Relaxed structures: Cu(111) on CaO(110) (rock salt structure)

The metal film is strained to fit the substrate, and the learned potential PET-MAD placed it. DFT then relaxed the substrate's upper half and the film's two nearest planes, with the rest of the film rigid.

The substrate's slab alone (30 Ca and 30 O atoms), relaxed in r2SCAN+rVV10:
60
Lattice="6.7596 0 0 0 14.3392 0 0 0 26.1358" pbc="T T F"
O 1.691 -0.001 5.531
O 5.071 -0.001 5.531
Ca 1.687 2.391 5.5
Ca 5.067 2.391 5.5
O 1.691 4.779 5.531
O 5.071 4.779 5.531
Ca 1.687 7.17 5.5
Ca 5.067 7.17 5.5
O 1.691 9.559 5.531
O 5.071 9.559 5.531
Ca 1.687 11.95 5.5
Ca 5.067 11.95 5.5
O 3.379 2.39 7.043
O 6.759 2.39 7.043
Ca 0.001 4.778 7.042
Ca 3.381 4.778 7.042
O 3.379 7.17 7.043
O 6.759 7.17 7.043
Ca 0.001 9.558 7.042
Ca 3.381 9.558 7.042
O 3.379 11.95 7.043
O 6.759 11.95 7.043
Ca 0.001 14.338 7.042
Ca 3.381 14.338 7.042
O 1.69 0 8.796
O 5.07 0 8.796
Ca 1.69 2.39 8.796
Ca 5.07 2.39 8.796
O 1.69 4.78 8.796
O 5.07 4.78 8.796
Ca 1.69 7.17 8.796
Ca 5.07 7.17 8.796
O 1.69 9.559 8.796
O 5.07 9.559 8.796
Ca 1.69 11.949 8.796
Ca 5.07 11.949 8.796
Ca 0.002 0.001 10.551
Ca 3.382 0.001 10.551
O 3.379 2.39 10.555
O 6.759 2.39 10.555
Ca 0.002 4.78 10.551
Ca 3.382 4.78 10.551
O 3.379 7.17 10.555
O 6.759 7.17 10.555
Ca 0.002 9.56 10.551
Ca 3.382 9.56 10.551
O 3.379 11.95 10.555
O 6.759 11.95 10.555
Ca 1.688 2.395 12.093
Ca 5.068 2.395 12.093
O 1.688 4.771 12.06
O 5.068 4.771 12.06
Ca 1.688 7.175 12.093
Ca 5.068 7.175 12.093
O 1.688 9.55 12.06
O 5.068 9.55 12.06
Ca 1.688 11.954 12.093
Ca 5.068 11.954 12.093
O 1.688 14.33 12.06
O 5.068 14.33 12.06

The strained film alone (68 Cu atoms), relaxed in r2SCAN+rVV10:
68
Lattice="6.7596 0 0 0 14.3392 0 0 0 26.1358" pbc="T T F"
Cu 2.425 0.612 14.418
Cu 4.811 1.456 14.418
Cu 0.437 2.299 14.418
Cu 2.823 3.143 14.418
Cu 5.209 3.986 14.418
Cu 0.835 4.83 14.418
Cu 3.221 5.673 14.418
Cu 5.606 6.517 14.418
Cu 1.232 7.36 14.418
Cu 3.618 8.204 14.418
Cu 6.004 9.047 14.418
Cu 1.63 9.89 14.418
Cu 4.016 10.734 14.418
Cu 6.402 11.578 14.418
Cu 2.028 12.421 14.418
Cu 4.413 13.264 14.418
Cu 0.04 14.108 14.418
Cu 3.875 0.305 16.428
Cu 6.26 1.149 16.428
Cu 1.886 1.992 16.428
Cu 4.272 2.836 16.428
Cu 6.658 3.679 16.428
Cu 2.284 4.523 16.428
Cu 4.67 5.366 16.428
Cu 0.296 6.21 16.428
Cu 2.682 7.053 16.428
Cu 5.067 7.897 16.428
Cu 0.694 8.74 16.428
Cu 3.079 9.584 16.428
Cu 5.465 10.427 16.428
Cu 1.091 11.27 16.428
Cu 3.477 12.114 16.428
Cu 5.863 12.957 16.428
Cu 1.489 13.801 16.428
Cu 5.328 0.002 18.452
Cu 0.955 0.845 18.452
Cu 3.34 1.689 18.452
Cu 5.726 2.532 18.452
Cu 1.352 3.376 18.452
Cu 3.738 4.219 18.452
Cu 6.124 5.063 18.452
Cu 1.75 5.906 18.452
Cu 4.136 6.75 18.452
Cu 6.521 7.593 18.452
Cu 2.147 8.437 18.452
Cu 4.533 9.28 18.452
Cu 0.159 10.124 18.452
Cu 2.545 10.967 18.452
Cu 4.931 11.811 18.452
Cu 0.557 12.654 18.452
Cu 2.943 13.498 18.452
Cu 2.413 0.564 20.508
Cu 4.798 1.408 20.508
Cu 0.424 2.251 20.508
Cu 2.81 3.095 20.508
Cu 5.196 3.938 20.508
Cu 0.822 4.782 20.508
Cu 3.208 5.625 20.508
Cu 5.593 6.469 20.508
Cu 1.22 7.312 20.508
Cu 3.605 8.156 20.508
Cu 5.991 8.999 20.508
Cu 1.617 9.842 20.508
Cu 4.003 10.686 20.508
Cu 6.389 11.53 20.508
Cu 2.015 12.373 20.508
Cu 4.401 13.216 20.508
Cu 0.027 14.06 20.508
